Relaxed structures: Pnma SrRuO3(100) on Fm-3m Au(110)

1 cell of SrRuO3(100) on 4 of Au(110), with [001] along [1-10]; the film is strained by +4.8% and +4.4% in the plane and −5.1% along its normal. The learned potential PET-MAD placed the film on the substrate, for up to three pairs of terminations. DFT then relaxed up to 6 Å on each side of the interface, with the rest of the substrate held and the rest of the film rigid, and the same atoms of each slab alone.

The interface (32 Au, 30 O, 10 Ru and 10 Sr atoms), relaxed in r2SCAN+rVV10:
82
Lattice="5.8147 0 0 0 8.2232 0 0 0 38.4" pbc="T T F"
Au 1.46 2.052 6.538
Au 4.367 2.052 6.538
Au 1.46 6.164 6.538
Au 4.367 6.164 6.538
Au 0.004 4.108 7.797
Au 2.912 4.108 7.797
Au 0.004 8.22 7.797
Au 2.912 8.22 7.797
Au 1.458 2.054 9.381
Au 4.365 2.054 9.381
Au 1.458 6.166 9.381
Au 4.365 6.166 9.381
Au 0.002 0.001 10.795
Au 2.909 0.001 10.795
Au 0.002 4.112 10.795
Au 2.909 4.112 10.795
Au 1.46 2.06 12.259
Au 4.364 2.06 12.279
Au 1.461 6.172 12.27
Au 4.362 6.172 12.293
Au 0.012 4.129 13.692
Au 2.911 4.129 13.708
Au 0.013 8.217 13.691
Au 2.912 8.217 13.711
Au 1.472 2.059 15.163
Au 4.366 2.059 15.195
Au 1.465 6.17 15.233
Au 4.372 6.173 15.261
Au 0.043 0.05 16.548
Au 2.886 0.031 16.592
Au 0.036 4.069 16.552
Au 2.882 4.087 16.588
Ru 4.388 0.002 18.787
Ru 4.372 4.003 18.788
O 4.566 6.195 18.836
O 4.245 2.057 18.854
Sr 1.408 6.16 18.892
O 0.241 0.077 19.861
O 0.223 4.062 19.868
O 2.976 4.322 20.155
O 2.98 8.001 20.166
Ru 1.436 0.028 21.349
Sr 4.275 2.033 21.347
Ru 1.436 4.069 21.346
O 1.188 6.165 21.448
O 1.684 2.049 21.461
Sr 4.356 6.149 21.453
O 5.586 0.208 22.525
O 5.585 3.878 22.525
O 2.757 4.294 22.883
O 2.758 8.026 22.885
Sr 1.424 2.046 23.937
O 4.671 6.158 24.035
O 4.029 2.046 24.073
Ru 4.35 4.102 24.054
Ru 4.35 8.214 24.054
Sr 1.462 6.158 24.171
O 0.158 0.226 25.213
O 0.158 3.866 25.213
O 3.066 4.338 25.52
O 3.066 7.978 25.52
Sr 4.37 2.046 26.562
O 1.764 2.046 26.699
Ru 1.443 4.102 26.68
O 1.122 6.158 26.661
Ru 1.443 8.214 26.68
Sr 4.331 6.158 26.797
O 5.635 0.226 27.839
O 5.635 3.866 27.839
O 2.728 4.338 28.146
O 2.728 7.978 28.146
Sr 1.424 2.046 29.188
O 4.029 2.046 29.325
Ru 4.35 4.102 29.305
O 4.671 6.158 29.286
Ru 4.35 8.214 29.305
Sr 1.462 6.158 29.423
O 0.158 0.226 30.465
O 0.158 3.866 30.465
O 3.066 4.338 30.772
O 3.066 7.978 30.772
Sr 4.37 2.046 31.814

The strained slab of Pnma SrRuO3(100) alone (30 O, 10 Ru and 10 Sr atoms), relaxed in r2SCAN+rVV10:
50
Lattice="5.8147 0 0 0 8.2232 0 0 0 26.88" pbc="T T F"
Sr 1.36 6.171 7.047
O 4.226 2.099 7.114
O 4.717 6.079 7.105
Ru 4.437 0.231 7.305
Ru 4.466 4.081 7.285
O 0.37 0.134 7.828
O 0.386 3.901 7.849
O 2.844 4.46 8.103
O 2.858 7.894 8.096
Ru 1.46 0.055 9.473
Ru 1.465 4.079 9.472
O 1.148 6.176 9.533
O 1.736 2.068 9.572
Sr 4.25 2.103 9.684
Sr 4.308 6.201 9.678
O 5.616 0.241 10.637
O 5.628 3.912 10.653
O 2.805 4.343 10.984
O 2.797 8.029 10.984
Sr 1.454 2.076 12.078
Ru 4.381 0.021 12.195
O 4.059 2.076 12.215
Ru 4.381 4.132 12.195
O 4.702 6.188 12.176
Sr 1.492 6.188 12.313
O 0.189 0.257 13.355
O 0.189 3.896 13.355
O 3.096 4.368 13.662
O 3.096 8.008 13.662
Sr 4.4 2.076 14.704
Ru 1.473 0.021 14.821
O 1.794 2.076 14.84
Ru 1.473 4.132 14.821
O 1.152 6.188 14.802
Sr 4.361 6.188 14.938
O 5.665 0.257 15.98
O 5.665 3.896 15.98
O 2.758 4.368 16.287
O 2.758 8.008 16.287
Sr 1.454 2.076 17.329
Ru 4.381 0.021 17.447
Ru 4.381 4.132 17.447
O 4.702 6.188 17.428
O 4.059 2.076 17.466
Sr 1.492 6.188 17.564
O 0.189 0.257 18.606
O 0.189 3.896 18.606
O 3.096 4.368 18.913
O 3.096 8.008 18.913
Sr 4.4 2.076 19.955

The interface (32 Au, 30 O, 10 Ru and 10 Sr atoms), relaxed in r2SCAN+rVV10:
82
Lattice="5.8147 0 0 0 8.2232 0 0 0 38.4" pbc="T T F"
Au 1.46 2.052 6.903
Au 4.367 2.052 6.903
Au 1.46 6.164 6.903
Au 4.367 6.164 6.903
Au 0.004 4.108 8.162
Au 2.912 4.108 8.162
Au 0.004 8.22 8.162
Au 2.912 8.22 8.162
Au 1.458 2.054 9.745
Au 4.365 2.054 9.745
Au 1.458 6.166 9.745
Au 4.365 6.166 9.745
Au 0.002 0.001 11.16
Au 2.909 0.001 11.16
Au 0.002 4.112 11.16
Au 2.909 4.112 11.16
Au 1.434 2.059 12.624
Au 4.375 2.059 12.625
Au 1.433 6.171 12.626
Au 4.375 6.171 12.628
Au 2.907 0.003 14.015
Au 2.908 4.118 14.014
Au 5.803 0.01 14.132
Au 5.803 4.123 14.131
Au 1.412 2.071 15.543
Au 4.407 2.071 15.58
Au 1.406 6.182 15.554
Au 4.417 6.183 15.594
Au 2.898 0.013 16.709
Au 2.898 4.122 16.71
Au 5.809 0.045 17.115
Au 5.809 4.116 17.115
O 2.84 4.266 18.804
O 2.841 8.184 18.808
Ru 1.119 0.038 19.563
Sr 3.955 2.111 19.589
Ru 1.118 4.182 19.561
O 1.251 2.112 19.67
O 0.925 6.222 19.716
Sr 4.122 6.222 19.678
O 5.261 0.181 20.671
O 5.261 4.043 20.672
O 2.434 4.299 21.363
O 2.433 8.154 21.364
Sr 1.188 2.114 22.222
Ru 4.07 0.047 22.316
O 3.886 2.114 22.304
Ru 4.071 4.18 22.316
O 4.335 6.226 22.312
Sr 1.115 6.226 22.362
O 5.79 0.232 23.432
O 5.79 3.997 23.432
O 2.942 4.333 23.938
O 2.942 8.119 23.938
Sr 4.179 2.115 24.874
Ru 1.252 0.059 24.991
O 1.573 2.115 25.01
Ru 1.252 4.171 24.991
O 0.931 6.226 24.972
Sr 4.14 6.226 25.108
O 5.444 0.295 26.15
O 5.444 3.935 26.15
O 2.537 4.407 26.457
O 2.537 8.046 26.457
Sr 1.233 2.115 27.499
Ru 4.16 0.059 27.616
O 3.838 2.115 27.636
Ru 4.16 4.171 27.616
O 4.481 6.226 27.597
Sr 1.272 6.226 27.734
O 5.782 0.295 28.776
O 5.782 3.935 28.776
O 2.875 4.407 29.083
O 2.875 8.046 29.083
Sr 4.179 2.115 30.125
Ru 1.252 0.059 30.242
Ru 1.252 4.171 30.242
O 0.931 6.226 30.223
O 1.573 2.115 30.261
Sr 4.14 6.226 30.36
O 5.444 0.295 31.401
O 5.444 3.935 31.401

The strained slab of Pnma SrRuO3(100) alone (30 O, 10 Ru and 10 Sr atoms), relaxed in r2SCAN+rVV10:
50
Lattice="5.8147 0 0 0 8.2232 0 0 0 25.92" pbc="T T F"
O 2.584 4.272 6.576
O 2.582 8.207 6.578
Ru 1.068 0.046 7.581
Sr 3.7 2.128 7.59
Ru 1.069 4.21 7.581
O 1.101 2.129 7.68
O 0.762 6.24 7.673
Sr 3.847 6.24 7.665
O 5.082 0.188 8.618
O 5.081 4.068 8.618
O 2.374 4.329 9.272
O 2.374 8.152 9.27
Sr 1.076 2.128 10.209
Ru 3.995 0.057 10.288
O 3.779 2.129 10.281
Ru 3.995 4.2 10.288
Sr 1.024 6.24 10.342
O 4.239 6.24 10.302
O 5.694 0.249 11.399
O 5.694 4.009 11.398
O 2.82 4.351 11.881
O 2.82 8.13 11.881
Sr 4.089 2.129 12.843
O 0.842 6.24 12.941
Ru 1.163 0.073 12.96
O 1.484 2.129 12.979
Ru 1.163 4.184 12.96
Sr 4.051 6.24 13.077
O 5.355 0.309 14.119
O 5.355 3.948 14.119
O 2.447 4.42 14.426
O 2.447 8.06 14.426
Sr 1.144 2.129 15.468
Ru 4.07 0.073 15.586
O 3.749 2.129 15.605
Ru 4.07 4.184 15.586
O 4.391 6.24 15.567
Sr 1.182 6.24 15.703
O 5.693 0.309 16.745
O 5.693 3.948 16.745
O 2.785 4.42 17.052
O 2.785 8.06 17.052
Sr 4.089 2.129 18.094
Ru 1.163 0.073 18.211
O 1.484 2.129 18.231
Ru 1.163 4.184 18.211
O 0.842 6.24 18.192
Sr 4.051 6.24 18.329
O 5.355 0.309 19.371
O 5.355 3.948 19.371

The interface (32 Au, 30 O, 10 Ru and 10 Sr atoms), relaxed in r2SCAN+rVV10:
82
Lattice="5.8147 0 0 0 8.2232 0 0 0 38.4" pbc="T T F"
Au 1.46 2.052 6.796
Au 4.367 2.052 6.796
Au 1.46 6.164 6.796
Au 4.367 6.164 6.796
Au 0.004 4.108 8.054
Au 2.912 4.108 8.054
Au 0.004 8.22 8.054
Au 2.912 8.22 8.054
Au 1.458 2.054 9.638
Au 4.365 2.054 9.638
Au 1.458 6.166 9.638
Au 4.365 6.166 9.638
Au 0.002 0.001 11.053
Au 2.909 0.001 11.053
Au 0.002 4.112 11.053
Au 2.909 4.112 11.053
Au 1.452 2.056 12.515
Au 4.362 2.053 12.517
Au 1.45 6.158 12.515
Au 4.362 6.157 12.515
Au 5.8 4.105 13.934
Au 2.908 8.217 13.906
Au 2.887 4.106 14.013
Au 0.005 8.22 14.009
Au 4.345 2.068 15.441
Au 4.352 6.173 15.433
Au 1.438 2.062 15.458
Au 1.429 6.164 15.459
Au 0.032 4.097 16.649
Au 2.844 8.204 16.599
Au 5.678 0.031 17.017
Au 2.998 4.15 17.005
O 2.605 0.283 18.633
O 0.222 4.394 18.7
Ru 4.314 0.186 19.43
Ru 4.302 4.307 19.446
Sr 1.32 2.235 19.507
Sr 1.5 6.362 19.506
O 4.491 2.252 19.567
O 4.125 6.33 19.561
O 0.164 0.042 20.618
O 2.589 4.185 20.559
O 3.075 0.289 21.097
O 5.527 4.45 21.232
O 1.179 2.267 22.136
Ru 1.472 0.202 22.159
Sr 4.343 2.264 22.153
Ru 1.376 4.341 22.173
O 1.66 6.365 22.194
Sr 4.299 6.436 22.186
O 3.092 4.145 23.302
O 5.743 0.035 23.505
O 2.847 0.49 23.555
O 0.224 4.49 23.795
Sr 1.418 2.298 24.744
O 3.985 6.41 24.842
Ru 4.306 0.242 24.861
O 4.628 2.298 24.88
Ru 4.306 4.354 24.861
Sr 1.38 6.41 24.978
O 2.684 0.478 26.02
O 2.684 4.118 26.02
O 5.591 0.006 26.327
O 5.591 4.59 26.327
Sr 4.287 2.298 27.369
Ru 1.399 0.242 27.487
O 1.078 2.298 27.506
Ru 1.399 4.354 27.487
O 1.72 6.41 27.467
Sr 4.325 6.41 27.604
O 3.022 0.478 28.646
O 3.022 4.118 28.646
O 0.114 0.006 28.953
O 0.114 4.59 28.953
Sr 1.418 2.298 29.995
Ru 4.306 0.242 30.112
O 4.628 2.298 30.131
Ru 4.306 4.354 30.112
O 3.985 6.41 30.093
Sr 1.38 6.41 30.23
O 2.684 4.118 31.271
O 5.591 0.006 31.579

The strained slab of Pnma SrRuO3(100) alone (30 O, 10 Ru and 10 Sr atoms), relaxed in r2SCAN+rVV10:
50
Lattice="5.8147 0 0 0 8.2232 0 0 0 26.88" pbc="T T F"
O 2.635 0.946 6.957
O 0.088 5.069 7.094
Ru 4.121 0.876 7.995
Sr 1.273 2.884 8.101
O 4.431 2.926 8.103
Ru 4.362 4.997 8.059
Sr 1.427 7.027 8.107
O 4.046 7.012 8.099
O 2.519 4.859 9.126
O 0.048 0.714 9.219
O 2.867 0.997 9.582
O 5.516 5.146 9.771
O 1.08 2.94 10.729
Sr 4.28 2.923 10.715
Ru 1.361 0.882 10.764
Ru 1.347 5.019 10.78
O 1.613 7.043 10.776
Sr 4.237 7.124 10.761
O 3.03 4.804 11.885
O 5.686 0.691 12.126
O 2.81 1.156 12.086
O 0.149 5.171 12.35
Sr 1.347 2.964 13.323
Ru 4.235 0.908 13.44
Ru 4.235 5.02 13.44
O 3.914 7.076 13.421
O 4.556 2.964 13.459
Sr 1.309 7.076 13.557
O 2.613 1.144 14.599
O 2.613 4.784 14.599
O 5.52 0.672 14.906
O 5.52 5.256 14.906
Sr 4.216 2.964 15.948
O 1.649 7.076 16.047
Ru 1.328 0.908 16.066
O 1.007 2.964 16.085
Ru 1.328 5.02 16.066
Sr 4.254 7.076 16.183
O 2.95 1.144 17.225
O 2.95 4.784 17.225
O 0.043 0.672 17.532
O 0.043 5.256 17.532
Sr 1.347 2.964 18.574
Ru 4.235 0.908 18.691
O 4.556 2.964 18.711
Ru 4.235 5.02 18.691
O 3.914 7.076 18.672
Sr 1.309 7.076 18.809
O 2.613 4.784 19.851
O 5.52 0.672 20.158
